Relaxed structures from a DFT study of these cases:
- MoO2Cl2 adsorbed on a full inhibitor layer of 1,2,4-triazole (bound by triazole → C2H2N3* + ½ H2; 5.6 per nm²) on bare TiN(100)
- the reaction MoO2Cl2 → MoO2Cl* + Cl* at a full inhibitor layer of 1,2,4-triazole (bound by triazole → C2H2N3* + ½ H2; 5.6 per nm²) on bare TiN(100)
- the reaction [C2H2N3]* + MoO2Cl2 → Cl* + [C2H2N3]MoO2Cl* at a full inhibitor layer of 1,2,4-triazole (bound by triazole → C2H2N3* + ½ H2; 5.6 per nm²) on bare TiN(100)
- MoO2Cl2 adsorbed on a full inhibitor layer of 1,2,4-triazole (bound by triazole → C2H2N3* + ½ H2; 5.6 per nm²), less one molecule per cell, on bare TiN(100)
- the reaction MoO2Cl2 → MoO2Cl* + Cl* at a full inhibitor layer of 1,2,4-triazole (bound by triazole → C2H2N3* + ½ H2; 5.6 per nm²), less one molecule per cell, on bare TiN(100)
- the reaction [C2H2N3]* + MoO2Cl2 → Cl* + [C2H2N3]MoO2Cl* at a full inhibitor layer of 1,2,4-triazole (bound by triazole → C2H2N3* + ½ H2; 5.6 per nm²), less one molecule per cell, on bare TiN(100)

They can include metastable forms and reference structures, such as a clean host or a free molecule. Learned potentials proposed many of the starting structures, and made any amorphous part.

A slab (C20Cl2H20MoN110O2Ti80), relaxed in r2SCAN+rVV10 with the first 80 atoms held:
235
Lattice="13.3585 0 0 0 13.3585 0 0 0 27.5" pbc="T T F"
N 0 0 6
N 6.679 0 6
Ti 4.676 0.668 6
Ti 11.355 0.668 6
N 2.672 1.336 6
N 9.351 1.336 6
Ti 0.668 2.004 6
Ti 7.347 2.004 6
N 5.343 2.672 6
N 12.023 2.672 6
Ti 3.34 3.34 6
Ti 10.019 3.34 6
N 1.336 4.008 6
N 8.015 4.008 6
Ti 6.011 4.676 6
Ti 12.691 4.676 6
N 4.008 5.343 6
N 10.687 5.343 6
Ti 2.004 6.011 6
Ti 8.683 6.011 6
N 0 6.679 6
N 6.679 6.679 6
Ti 4.676 7.347 6
Ti 11.355 7.347 6
N 2.672 8.015 6
N 9.351 8.015 6
Ti 0.668 8.683 6
Ti 7.347 8.683 6
N 5.343 9.351 6
N 12.023 9.351 6
Ti 3.34 10.019 6
Ti 10.019 10.019 6
N 1.336 10.687 6
N 8.015 10.687 6
Ti 6.011 11.355 6
Ti 12.691 11.355 6
N 4.008 12.023 6
N 10.687 12.023 6
Ti 2.004 12.691 6
Ti 8.683 12.691 6
Ti 0 0 8.112
Ti 6.679 0 8.112
N 4.676 0.668 8.112
N 11.355 0.668 8.112
Ti 2.672 1.336 8.112
Ti 9.351 1.336 8.112
N 0.668 2.004 8.112
N 7.347 2.004 8.112
Ti 5.343 2.672 8.112
Ti 12.023 2.672 8.112
N 3.34 3.34 8.112
N 10.019 3.34 8.112
Ti 1.336 4.008 8.112
Ti 8.015 4.008 8.112
N 6.011 4.676 8.112
N 12.691 4.676 8.112
Ti 4.008 5.343 8.112
Ti 10.687 5.343 8.112
N 2.004 6.011 8.112
N 8.683 6.011 8.112
Ti 0 6.679 8.112
Ti 6.679 6.679 8.112
N 4.676 7.347 8.112
N 11.355 7.347 8.112
Ti 2.672 8.015 8.112
Ti 9.351 8.015 8.112
N 0.668 8.683 8.112
N 7.347 8.683 8.112
Ti 5.343 9.351 8.112
Ti 12.023 9.351 8.112
N 3.34 10.019 8.112
N 10.019 10.019 8.112
Ti 1.336 10.687 8.112
Ti 8.015 10.687 8.112
N 6.011 11.355 8.112
N 12.691 11.355 8.112
Ti 4.008 12.023 8.112
Ti 10.687 12.023 8.112
N 2.004 12.691 8.112
N 8.683 12.691 8.112
Ti 4.671 0.674 10.228
Ti 11.351 0.671 10.215
Ti 0.675 2.011 10.22
Ti 7.359 1.989 10.231
N 5.355 2.67 10.249
Ti 3.355 3.348 10.223
Ti 6.027 4.674 10.217
Ti 12.692 4.674 10.24
Ti 4.669 7.346 10.212
Ti 0.667 8.678 10.246
Ti 7.343 8.67 10.223
N 5.332 9.352 10.242
Ti 3.317 10.037 10.236
Ti 10.025 10.015 10.233
Ti 6.004 11.345 10.231
Ti 12.691 11.367 10.226
N 10.679 12.022 10.249
Ti 8.667 12.676 10.225
N 0.004 0.006 10.253
N 2.675 1.341 10.257
N 9.351 1.331 10.257
N 12.022 2.675 10.253
Ti 10.02 3.344 10.256
N 1.345 4.014 10.256
N 8.026 4.002 10.264
N 4.009 5.347 10.25
N 10.692 5.343 10.276
Ti 1.999 6.015 10.251
Ti 8.697 6.006 10.26
N -0.001 6.677 10.271
N 6.686 6.673 10.251
Ti 11.354 7.348 10.253
N 2.667 8.02 10.256
N 9.35 8.012 10.265
N 12.026 9.354 10.259
N 1.325 10.695 10.267
N 8.011 10.673 10.256
N 4.003 12.03 10.262
Ti 2.005 12.698 10.253
N 6.671 13.35 10.256
N 11.344 0.666 12.197
N 0.684 2.011 12.204
N 6.026 4.668 12.202
N 4.666 7.356 12.196
N 4.664 0.719 12.276
N 7.372 1.941 12.273
N 3.405 3.372 12.266
N 12.72 4.63 12.291
N 11.339 7.393 12.31
N 0.684 8.652 12.302
N 7.297 8.652 12.271
Ti 5.327 9.345 12.345
N 10.051 10.044 12.293
N 3.306 10.072 12.281
N 6.017 11.302 12.286
N 12.661 11.411 12.271
N 8.627 12.647 12.272
Ti 0.002 0.025 12.389
Ti 9.349 1.313 12.387
Ti 2.678 1.358 12.386
Ti 5.372 2.678 12.374
Ti 12.026 2.664 12.384
N 10.028 3.323 12.43
Ti 1.362 4.011 12.381
Ti 8.032 3.997 12.392
Ti 10.695 5.343 12.402
Ti 4.024 5.355 12.384
N 2.015 6.011 12.432
N 8.681 6.009 12.436
Ti 0.005 6.669 12.396
Ti 6.678 6.664 12.382
Ti 2.669 8.02 12.37
Ti 9.341 8.016 12.389
Ti 12.023 9.361 12.379
Ti 1.313 10.711 12.398
Ti 8.007 10.657 12.378
Ti 3.992 12.037 12.386
Ti 10.674 12.03 12.373
N 1.996 12.712 12.442
Ti 6.666 13.325 12.378
N 9.662 0.567 14.393
N 12.992 0.733 14.378
N 12.383 1.968 14.365
N 2.383 2.106 14.401
N 6.097 2.982 14.394
N 1.762 3.334 14.387
N 7.328 3.597 14.388
N 4.741 5.705 14.377
N 11.422 5.692 14.433
N 5.967 6.334 14.371
N 12.656 6.303 14.442
N 3.388 8.437 14.392
N 8.964 8.712 14.409
N 4.625 9.047 14.376
N 12.69 9.732 14.396
N 8.328 9.933 14.42
N 0.549 10.377 14.423
N 4.698 12.406 14.399
N 10.281 12.695 14.38
N 5.955 12.973 14.411
C 12.202 2.286 15.65
C 4.896 9.368 15.631
C 13.118 0.417 15.67
C 9.415 0.819 15.681
C 2.58 1.828 15.694
C 5.816 2.764 15.681
C 1.638 3.683 15.669
C 7.671 3.699 15.672
C 4.4 5.612 15.665
C 11.082 5.575 15.716
C 12.941 6.5 15.732
C 6.249 6.57 15.655
C 3.003 8.438 15.656
C 9.158 8.403 15.693
C 12.369 9.522 15.675
C 8.198 10.25 15.712
C 0.844 10.506 15.719
C 4.357 12.274 15.681
C 10.345 12.315 15.659
C 6.255 13.132 15.704
H 7.184 0.203 16.04
H 3.043 0.913 16.029
H 8.936 1.725 16.015
H 4.901 2.301 16.01
H 11.754 3.218 15.957
H 8.596 4.151 15.988
H 1.155 4.598 15.976
H 3.489 5.14 15.993
H 10.152 5.132 16.03
H 7.147 7.078 15.97
H 9.648 7.492 16.002
H 2.078 8.032 16.022
H 11.459 9.026 15.974
H 5.805 9.842 15.957
H 7.74 11.169 16.046
H 10.797 11.387 15.969
H 3.422 11.85 16.006
H 0.196 12.847 16.003
H 0.488 6.973 16.071
H 1.744 10.971 16.086
N 12.642 1.353 16.492
N 2.147 2.786 16.515
N 6.773 3.186 16.511
N 5.305 6.138 16.491
N 3.908 9.01 16.459
N 8.698 9.327 16.539
N 13.278 9.991 16.533
N 5.292 12.709 16.529
N 9.808 13.2 16.5
N 11.992 6.059 16.563
O 2.825 10.871 18.069
O 2.417 8.156 18.427
Cl 5.795 9.214 18.694
Mo 3.488 9.439 18.689
Cl 3.376 9.731 20.93

A slab (C20Cl2H20MoN110O2Ti80), relaxed in r2SCAN+rVV10 with the first 80 atoms held:
235
Lattice="13.3585 0 0 0 13.3585 0 0 0 27.5" pbc="T T F"
N 0 0 6
N 6.679 0 6
Ti 4.676 0.668 6
Ti 11.355 0.668 6
N 2.672 1.336 6
N 9.351 1.336 6
Ti 0.668 2.004 6
Ti 7.347 2.004 6
N 5.343 2.672 6
N 12.023 2.672 6
Ti 3.34 3.34 6
Ti 10.019 3.34 6
N 1.336 4.008 6
N 8.015 4.008 6
Ti 6.011 4.676 6
Ti 12.691 4.676 6
N 4.008 5.343 6
N 10.687 5.343 6
Ti 2.004 6.011 6
Ti 8.683 6.011 6
N 0 6.679 6
N 6.679 6.679 6
Ti 4.676 7.347 6
Ti 11.355 7.347 6
N 2.672 8.015 6
N 9.351 8.015 6
Ti 0.668 8.683 6
Ti 7.347 8.683 6
N 5.343 9.351 6
N 12.023 9.351 6
Ti 3.34 10.019 6
Ti 10.019 10.019 6
N 1.336 10.687 6
N 8.015 10.687 6
Ti 6.011 11.355 6
Ti 12.691 11.355 6
N 4.008 12.023 6
N 10.687 12.023 6
Ti 2.004 12.691 6
Ti 8.683 12.691 6
Ti 0 0 8.112
Ti 6.679 0 8.112
N 4.676 0.668 8.112
N 11.355 0.668 8.112
Ti 2.672 1.336 8.112
Ti 9.351 1.336 8.112
N 0.668 2.004 8.112
N 7.347 2.004 8.112
Ti 5.343 2.672 8.112
Ti 12.023 2.672 8.112
N 3.34 3.34 8.112
N 10.019 3.34 8.112
Ti 1.336 4.008 8.112
Ti 8.015 4.008 8.112
N 6.011 4.676 8.112
N 12.691 4.676 8.112
Ti 4.008 5.343 8.112
Ti 10.687 5.343 8.112
N 2.004 6.011 8.112
N 8.683 6.011 8.112
Ti 0 6.679 8.112
Ti 6.679 6.679 8.112
N 4.676 7.347 8.112
N 11.355 7.347 8.112
Ti 2.672 8.015 8.112
Ti 9.351 8.015 8.112
N 0.668 8.683 8.112
N 7.347 8.683 8.112
Ti 5.343 9.351 8.112
Ti 12.023 9.351 8.112
N 3.34 10.019 8.112
N 10.019 10.019 8.112
Ti 1.336 10.687 8.112
Ti 8.015 10.687 8.112
N 6.011 11.355 8.112
N 12.691 11.355 8.112
Ti 4.008 12.023 8.112
Ti 10.687 12.023 8.112
N 2.004 12.691 8.112
N 8.683 12.691 8.112
Ti 4.672 0.669 10.223
Ti 11.346 0.67 10.216
N 2.672 1.339 10.243
Ti 0.673 2.012 10.216
Ti 7.367 2.005 10.247
N 5.352 2.671 10.228
N 12.017 2.675 10.248
Ti 3.351 3.348 10.227
Ti 6.052 4.668 10.246
Ti 12.67 4.677 10.244
N 4.018 5.344 10.243
N 0.001 6.679 10.233
Ti 4.668 7.35 10.211
Ti 0.672 8.684 10.239
Ti 7.345 8.671 10.226
N 5.335 9.352 10.242
Ti 3.322 10.037 10.232
Ti 10.03 10.017 10.23
Ti 6.006 11.344 10.23
Ti 12.689 11.367 10.227
N 10.678 12.021 10.247
Ti 8.661 12.673 10.224
N 0 0.004 10.252
N 9.348 1.332 10.258
Ti 10.009 3.36 10.26
N 1.338 4.016 10.263
N 8.029 4.003 10.304
N 10.69 5.342 10.296
Ti 2.002 6.014 10.253
Ti 8.708 5.995 10.263
N 6.688 6.672 10.258
Ti 11.345 7.329 10.257
N 2.671 8.022 10.261
N 9.351 8.012 10.26
N 12.026 9.345 10.262
N 1.326 10.695 10.263
N 8.013 10.673 10.255
N 4.003 12.028 10.256
Ti 2 12.694 10.252
N 6.672 13.357 10.257
N 11.339 0.659 12.194
N 0.672 2.013 12.196
N 4.675 7.353 12.202
N 4.653 0.698 12.263
N 7.371 1.968 12.322
Ti 5.344 2.668 12.31
N 10.049 3.29 12.328
N 3.38 3.365 12.279
N 12.683 4.646 12.322
N 6.051 4.653 12.27
Ti 3.998 5.371 12.331
N 8.669 6.058 12.315
Ti 0.055 6.672 12.328
N 11.342 7.363 12.35
N 0.699 8.664 12.287
N 7.299 8.66 12.274
N 10.055 10.037 12.291
N 3.312 10.073 12.277
N 6.021 11.308 12.287
N 12.659 11.404 12.278
N 8.625 12.652 12.271
Ti 13.346 0.026 12.382
Ti 2.665 1.335 12.354
Ti 9.345 1.294 12.377
Ti 12.022 2.679 12.363
Ti 1.39 3.993 12.38
N 2.031 6.013 12.412
Ti 6.668 6.663 12.353
Ti 9.341 8.025 12.371
Ti 2.684 8.053 12.389
Ti 5.338 9.346 12.354
Ti 12.034 9.359 12.371
Ti 1.311 10.719 12.389
Ti 8.009 10.659 12.372
Ti 3.994 12.033 12.377
Ti 10.674 12.021 12.363
N 1.99 12.708 12.439
Ti 6.657 13.325 12.37
Ti 8.03 3.968 12.641
Ti 10.753 5.4 12.759
N 12.346 2.005 14.343
N 9.667 0.564 14.391
N 12.921 0.754 14.389
N 2.302 1.976 14.365
N 5.743 2.797 14.441
N 1.77 3.242 14.445
N 4.649 5.764 14.374
N 13.113 6.414 14.377
N 8.955 8.673 14.395
N 4.681 9.04 14.368
N 12.706 9.706 14.402
N 8.358 9.913 14.434
N 0.544 10.388 14.428
N 4.713 12.372 14.406
N 10.257 12.678 14.389
N 5.945 12.988 14.416
N 5.907 6.327 14.456
N 3.404 8.526 14.455
N 6.992 3.337 14.614
N 11.865 5.946 14.644
Cl 9.389 4.745 14.657
C 0.374 6.526 15.545
C 2.327 1.514 15.615
C 12.033 2.302 15.606
C 5.191 2.717 15.635
C 4.296 5.449 15.599
H 1.41 6.804 15.607
C 5.052 9.311 15.618
C 12.892 0.409 15.678
C 9.369 0.806 15.667
C 1.543 3.438 15.748
C 6.236 6.295 15.734
C 9.111 8.31 15.668
C 12.385 9.495 15.68
C 8.218 10.191 15.732
C 0.823 10.543 15.722
C 4.396 12.202 15.689
C 10.249 12.281 15.663
C 6.246 13.149 15.706
H 4.203 2.347 15.831
C 3.118 8.562 15.761
H 2.693 0.53 15.858
H 11.561 3.234 15.87
C 7.123 3.537 15.914
H 3.358 4.983 15.856
H 9.563 7.367 15.937
H 6.017 9.718 15.861
H 7.163 0.248 16.037
H 8.922 1.736 15.98
C 11.822 5.833 15.983
H 11.493 8.964 15.974
H 10.67 11.34 15.98
H 3.498 11.696 16.002
H 13.264 12.819 16.033
H 1.092 4.336 16.142
H 7.165 6.671 16.133
H 1.707 11.051 16.07
H 7.786 11.114 16.087
H 2.162 8.293 16.173
H 7.988 3.964 16.387
N 12.354 1.341 16.469
N 1.899 2.401 16.516
H 10.955 5.486 16.52
N 5.263 5.738 16.489
N 4.111 9.032 16.521
N 8.667 9.22 16.538
N 13.272 10.007 16.54
N 5.312 12.675 16.537
N 9.693 13.167 16.492
N 6.017 3.183 16.595
N 12.962 6.184 16.581
Mo 5.451 4.466 18.32
O 3.904 4.978 18.722
O 6.599 5.542 18.909
Cl 5.738 2.584 19.549

A slab (C18Cl2H18MoN107O2Ti80), relaxed in r2SCAN+rVV10 with the first 80 atoms held:
228
Lattice="13.3585 0 0 0 13.3585 0 0 0 25" pbc="T T F"
N 0 0 6
N 6.679 0 6
Ti 4.676 0.668 6
Ti 11.355 0.668 6
N 2.672 1.336 6
N 9.351 1.336 6
Ti 0.668 2.004 6
Ti 7.347 2.004 6
N 5.343 2.672 6
N 12.023 2.672 6
Ti 3.34 3.34 6
Ti 10.019 3.34 6
N 1.336 4.008 6
N 8.015 4.008 6
Ti 6.011 4.676 6
Ti 12.691 4.676 6
N 4.008 5.343 6
N 10.687 5.343 6
Ti 2.004 6.011 6
Ti 8.683 6.011 6
N 0 6.679 6
N 6.679 6.679 6
Ti 4.676 7.347 6
Ti 11.355 7.347 6
N 2.672 8.015 6
N 9.351 8.015 6
Ti 0.668 8.683 6
Ti 7.347 8.683 6
N 5.343 9.351 6
N 12.023 9.351 6
Ti 3.34 10.019 6
Ti 10.019 10.019 6
N 1.336 10.687 6
N 8.015 10.687 6
Ti 6.011 11.355 6
Ti 12.691 11.355 6
N 4.008 12.023 6
N 10.687 12.023 6
Ti 2.004 12.691 6
Ti 8.683 12.691 6
Ti 0 0 8.112
Ti 6.679 0 8.112
N 4.676 0.668 8.112
N 11.355 0.668 8.112
Ti 2.672 1.336 8.112
Ti 9.351 1.336 8.112
N 0.668 2.004 8.112
N 7.347 2.004 8.112
Ti 5.343 2.672 8.112
Ti 12.023 2.672 8.112
N 3.34 3.34 8.112
N 10.019 3.34 8.112
Ti 1.336 4.008 8.112
Ti 8.015 4.008 8.112
N 6.011 4.676 8.112
N 12.691 4.676 8.112
Ti 4.008 5.343 8.112
Ti 10.687 5.343 8.112
N 2.004 6.011 8.112
N 8.683 6.011 8.112
Ti 0 6.679 8.112
Ti 6.679 6.679 8.112
N 4.676 7.347 8.112
N 11.355 7.347 8.112
Ti 2.672 8.015 8.112
Ti 9.351 8.015 8.112
N 0.668 8.683 8.112
N 7.347 8.683 8.112
Ti 5.343 9.351 8.112
Ti 12.023 9.351 8.112
N 3.34 10.019 8.112
N 10.019 10.019 8.112
Ti 1.336 10.687 8.112
Ti 8.015 10.687 8.112
N 6.011 11.355 8.112
N 12.691 11.355 8.112
Ti 4.008 12.023 8.112
Ti 10.687 12.023 8.112
N 2.004 12.691 8.112
N 8.683 12.691 8.112
N 0.006 0.005 10.249
Ti 4.675 0.67 10.229
Ti 11.352 0.671 10.213
N 9.351 1.33 10.249
Ti 0.675 2.008 10.217
Ti 7.358 1.992 10.222
N 5.356 2.667 10.249
Ti 3.358 3.34 10.222
Ti 10.022 3.343 10.247
Ti 6.024 4.672 10.211
Ti 12.691 4.672 10.234
Ti 2 6.013 10.243
N 6.683 6.676 10.242
Ti 11.356 7.349 10.242
Ti 4.674 7.378 10.239
Ti 0.666 8.685 10.241
Ti 7.321 8.682 10.233
N 5.331 9.352 10.249
Ti 10.024 10.015 10.23
Ti 5.995 11.323 10.242
Ti 12.687 11.37 10.223
Ti 8.665 12.674 10.224
N 2.677 1.338 10.257
N 12.023 2.674 10.25
N 1.347 4.013 10.25
N 8.026 4.004 10.257
N 10.692 5.343 10.271
N 4.012 5.355 10.256
Ti 8.698 6.009 10.259
N 13.356 6.677 10.266
N 2.666 8.02 10.253
N 9.344 8.014 10.264
N 12.025 9.356 10.258
Ti 3.342 10.025 10.252
N 1.335 10.693 10.271
N 8.012 10.674 10.258
N 4.004 12.027 10.271
N 10.678 12.024 10.251
Ti 2.008 12.693 10.256
N 6.671 13.343 10.259
N 11.347 0.671 12.192
N 0.688 2.012 12.198
N 6.021 4.671 12.194
N 4.666 0.72 12.275
N 7.372 1.944 12.272
N 3.408 3.368 12.266
N 12.723 4.63 12.284
Ti 4.034 5.326 12.341
Ti 6.694 6.666 12.327
N 4.656 7.38 12.272
N 11.336 7.393 12.304
Ti 2.658 7.998 12.345
N 0.662 8.657 12.271
N 7.294 8.656 12.268
N 3.318 10.048 12.348
N 10.058 10.048 12.28
N 6.021 11.307 12.277
N 12.658 11.415 12.261
N 8.63 12.646 12.275
Ti 0.006 0.018 12.379
Ti 9.344 1.327 12.368
Ti 2.676 1.368 12.384
Ti 5.382 2.663 12.369
Ti 12.028 2.659 12.379
N 10.03 3.323 12.424
Ti 1.356 4.02 12.366
Ti 8.036 3.998 12.374
Ti 10.69 5.333 12.397
N 2.007 5.993 12.38
N 8.687 6.007 12.431
Ti 13.344 6.676 12.387
Ti 9.358 8 12.379
Ti 12.022 9.373 12.379
Ti 8.009 10.65 12.375
Ti 1.315 10.717 12.395
Ti 3.992 12.044 12.392
Ti 10.668 12.043 12.377
N 1.998 12.711 12.444
Ti 6.682 13.33 12.378
Ti 5.308 9.368 12.647
N 9.64 0.626 14.367
N 13.014 0.722 14.366
N 12.406 1.957 14.367
N 2.368 2.143 14.416
N 6.122 2.983 14.403
N 1.764 3.378 14.372
N 7.331 3.642 14.375
N 4.811 5.661 14.429
N 11.43 5.654 14.431
N 6.042 6.296 14.37
N 12.631 6.327 14.433
N 9.002 8.683 14.376
N 12.697 9.775 14.405
N 8.396 9.921 14.4
N 0.542 10.445 14.387
N 4.722 12.44 14.402
N 10.286 12.769 14.395
N 5.982 12.992 14.402
O 5.145 9.423 14.483
Cl 2.5 8.019 14.783
C 6.194 6.93 15.51
C 9.457 0.962 15.645
C 1.726 3.803 15.637
C 7.574 3.985 15.638
C 4.299 5.972 15.595
C 9.371 8.446 15.638
C 13.247 0.445 15.651
C 2.638 1.935 15.707
C 12.333 2.313 15.652
C 5.759 2.971 15.687
C 11.118 5.496 15.717
C 12.922 6.532 15.721
C 12.422 9.589 15.7
C 8.456 10.318 15.67
C 0.876 10.603 15.665
C 4.373 12.365 15.685
C 10.437 12.482 15.69
C 6.276 13.203 15.689
H 7.062 7.515 15.77
H 8.971 1.882 15.935
H 8.44 4.558 15.922
H 1.263 4.738 15.913
H 3.349 5.613 15.948
H 9.878 7.538 15.931
H 7.211 0.276 16.009
H 4.847 2.518 16.034
H 11.914 3.253 15.971
H 10.234 4.971 16.038
H 0.444 7.07 16.035
H 11.531 9.095 16.044
H 1.79 11.077 15.969
H 8.033 11.25 16.008
H 10.931 11.588 16.037
H 3.425 11.973 16.007
H 0.345 12.881 15.971
H 3.112 1.033 16.063
Mo 4.472 8.894 16.162
N 5.095 6.809 16.313
N 9.923 0.053 16.502
N 12.841 1.403 16.483
N 2.272 2.946 16.5
N 6.633 3.584 16.494
N 9.064 9.435 16.474
N 13.348 10.093 16.52
N 5.303 12.83 16.523
N 12.01 6.025 16.558
O 3.314 9.734 17.018
Cl 6.216 9.42 17.536

A slab (C18Cl2H18MoN107O2Ti80), relaxed in r2SCAN+rVV10 with the first 80 atoms held:
228
Lattice="13.3585 0 0 0 13.3585 0 0 0 25" pbc="T T F"
N 0 0 6
N 6.679 0 6
Ti 4.676 0.668 6
Ti 11.355 0.668 6
N 2.672 1.336 6
N 9.351 1.336 6
Ti 0.668 2.004 6
Ti 7.347 2.004 6
N 5.343 2.672 6
N 12.023 2.672 6
Ti 3.34 3.34 6
Ti 10.019 3.34 6
N 1.336 4.008 6
N 8.015 4.008 6
Ti 6.011 4.676 6
Ti 12.691 4.676 6
N 4.008 5.343 6
N 10.687 5.343 6
Ti 2.004 6.011 6
Ti 8.683 6.011 6
N 0 6.679 6
N 6.679 6.679 6
Ti 4.676 7.347 6
Ti 11.355 7.347 6
N 2.672 8.015 6
N 9.351 8.015 6
Ti 0.668 8.683 6
Ti 7.347 8.683 6
N 5.343 9.351 6
N 12.023 9.351 6
Ti 3.34 10.019 6
Ti 10.019 10.019 6
N 1.336 10.687 6
N 8.015 10.687 6
Ti 6.011 11.355 6
Ti 12.691 11.355 6
N 4.008 12.023 6
N 10.687 12.023 6
Ti 2.004 12.691 6
Ti 8.683 12.691 6
Ti 0 0 8.112
Ti 6.679 0 8.112
N 4.676 0.668 8.112
N 11.355 0.668 8.112
Ti 2.672 1.336 8.112
Ti 9.351 1.336 8.112
N 0.668 2.004 8.112
N 7.347 2.004 8.112
Ti 5.343 2.672 8.112
Ti 12.023 2.672 8.112
N 3.34 3.34 8.112
N 10.019 3.34 8.112
Ti 1.336 4.008 8.112
Ti 8.015 4.008 8.112
N 6.011 4.676 8.112
N 12.691 4.676 8.112
Ti 4.008 5.343 8.112
Ti 10.687 5.343 8.112
N 2.004 6.011 8.112
N 8.683 6.011 8.112
Ti 0 6.679 8.112
Ti 6.679 6.679 8.112
N 4.676 7.347 8.112
N 11.355 7.347 8.112
Ti 2.672 8.015 8.112
Ti 9.351 8.015 8.112
N 0.668 8.683 8.112
N 7.347 8.683 8.112
Ti 5.343 9.351 8.112
Ti 12.023 9.351 8.112
N 3.34 10.019 8.112
N 10.019 10.019 8.112
Ti 1.336 10.687 8.112
Ti 8.015 10.687 8.112
N 6.011 11.355 8.112
N 12.691 11.355 8.112
Ti 4.008 12.023 8.112
Ti 10.687 12.023 8.112
N 2.004 12.691 8.112
N 8.683 12.691 8.112
Ti 4.669 0.671 10.23
Ti 11.35 0.671 10.216
Ti 0.674 2.006 10.219
Ti 7.356 1.988 10.233
Ti 3.356 3.347 10.229
Ti 6.032 4.672 10.217
Ti 12.694 4.671 10.241
N 4.01 5.343 10.245
Ti 1.997 6.018 10.246
N 6.682 6.676 10.243
Ti 4.651 7.335 10.214
Ti 11.35 7.35 10.25
Ti 0.67 8.676 10.244
Ti 7.365 8.666 10.212
N 5.333 9.351 10.23
Ti 3.301 10.033 10.234
Ti 10.024 10.021 10.231
Ti 6.012 11.367 10.218
Ti 12.694 11.368 10.23
Ti 8.667 12.678 10.226
N 0.004 0.005 10.253
N 2.676 1.339 10.253
N 9.35 1.334 10.254
N 5.354 2.669 10.253
N 12.021 2.674 10.253
Ti 10.02 3.347 10.254
N 1.347 4.012 10.261
N 8.025 4.003 10.263
N 10.694 5.344 10.279
Ti 8.699 6.006 10.266
N 13.354 6.676 10.267
N 2.664 8.019 10.261
N 9.355 8.013 10.261
N 12.026 9.355 10.261
N 1.323 10.693 10.273
N 8.012 10.676 10.25
N 4.003 12.024 10.262
N 10.679 12.024 10.253
Ti 2.007 12.694 10.253
N 6.671 13.356 10.257
N 11.341 0.667 12.198
N 0.685 2.008 12.203
N 6.021 4.685 12.213
N 4.656 7.376 12.243
Ti 5.32 9.347 12.204
N 4.661 0.704 12.291
N 7.369 1.951 12.285
N 3.403 3.365 12.272
N 12.723 4.628 12.29
Ti 4.03 5.348 12.329
Ti 6.685 6.678 12.326
N 11.339 7.396 12.308
N 0.672 8.653 12.279
N 7.298 8.656 12.257
N 10.045 10.049 12.302
N 6.027 11.305 12.265
N 12.658 11.415 12.27
N 8.624 12.65 12.267
Ti 0.002 0.021 12.383
Ti 2.688 1.348 12.373
Ti 9.344 1.327 12.375
Ti 5.377 2.67 12.368
Ti 12.025 2.666 12.38
N 10.029 3.327 12.431
Ti 1.365 3.998 12.383
Ti 8.03 4.009 12.383
Ti 10.693 5.346 12.411
N 2.009 5.997 12.393
N 8.684 6.014 12.444
Ti 0.005 6.67 12.388
Ti 2.664 8.021 12.44
Ti 9.348 8.019 12.38
Ti 12.014 9.369 12.378
N 3.338 10.041 12.351
Ti 1.316 10.711 12.403
Ti 8.006 10.655 12.366
Ti 3.998 12.014 12.383
Ti 10.666 12.038 12.378
N 1.998 12.703 12.435
Ti 6.656 13.328 12.382
N 9.638 0.603 14.38
N 12.984 0.727 14.375
N 12.379 1.964 14.366
N 2.399 2.066 14.391
N 6.109 2.996 14.417
N 1.776 3.291 14.411
N 7.304 3.677 14.393
N 4.765 5.696 14.425
N 12.686 6.324 14.419
N 5.915 6.469 14.421
N 8.966 8.705 14.414
N 12.668 9.76 14.397
N 8.269 9.893 14.431
N 0.522 10.41 14.421
N 4.743 12.243 14.401
N 10.233 12.72 14.399
N 5.912 12.972 14.435
N 11.462 5.696 14.452
Cl 2.744 8.163 14.777
C 9.322 0.864 15.649
C 12.17 2.263 15.649
C 4.259 5.777 15.625
C 6.023 6.996 15.615
C 13.079 0.392 15.664
C 2.622 1.756 15.669
C 5.748 2.963 15.7
C 1.672 3.611 15.704
C 7.546 4.011 15.659
C 11.184 5.56 15.75
C 13.03 6.523 15.694
C 9.055 8.326 15.688
C 12.356 9.536 15.675
C 7.979 10.117 15.715
C 0.831 10.517 15.712
C 4.47 11.944 15.672
C 10.212 12.339 15.678
C 6.213 13.084 15.731
H 8.847 1.788 15.946
H 8.412 4.583 15.947
H 3.359 5.282 15.949
H 6.808 7.665 15.936
H 3.102 0.834 15.966
H 4.841 2.489 16.039
H 11.718 3.192 15.958
H 1.18 4.512 16.039
H 0.588 7.023 15.973
H 9.568 7.424 15.988
H 11.451 9.028 15.971
H 3.641 11.314 15.954
H 10.627 11.4 16.011
H 0.142 12.813 15.988
H 7.082 0.254 16.085
H 10.288 5.074 16.101
H 1.74 10.983 16.054
H 7.424 10.979 16.051
N 5.01 6.583 16.426
N 12.588 1.317 16.49
N 2.201 2.696 16.522
N 6.612 3.584 16.513
N 8.451 9.167 16.536
N 13.271 9.999 16.531
N 5.349 12.457 16.537
N 9.649 13.239 16.49
N 12.122 6.056 16.56
O 4.249 9.225 17.707
Mo 4.226 7.578 18.05
O 2.645 7.015 18.158
Cl 5.431 7.105 19.882
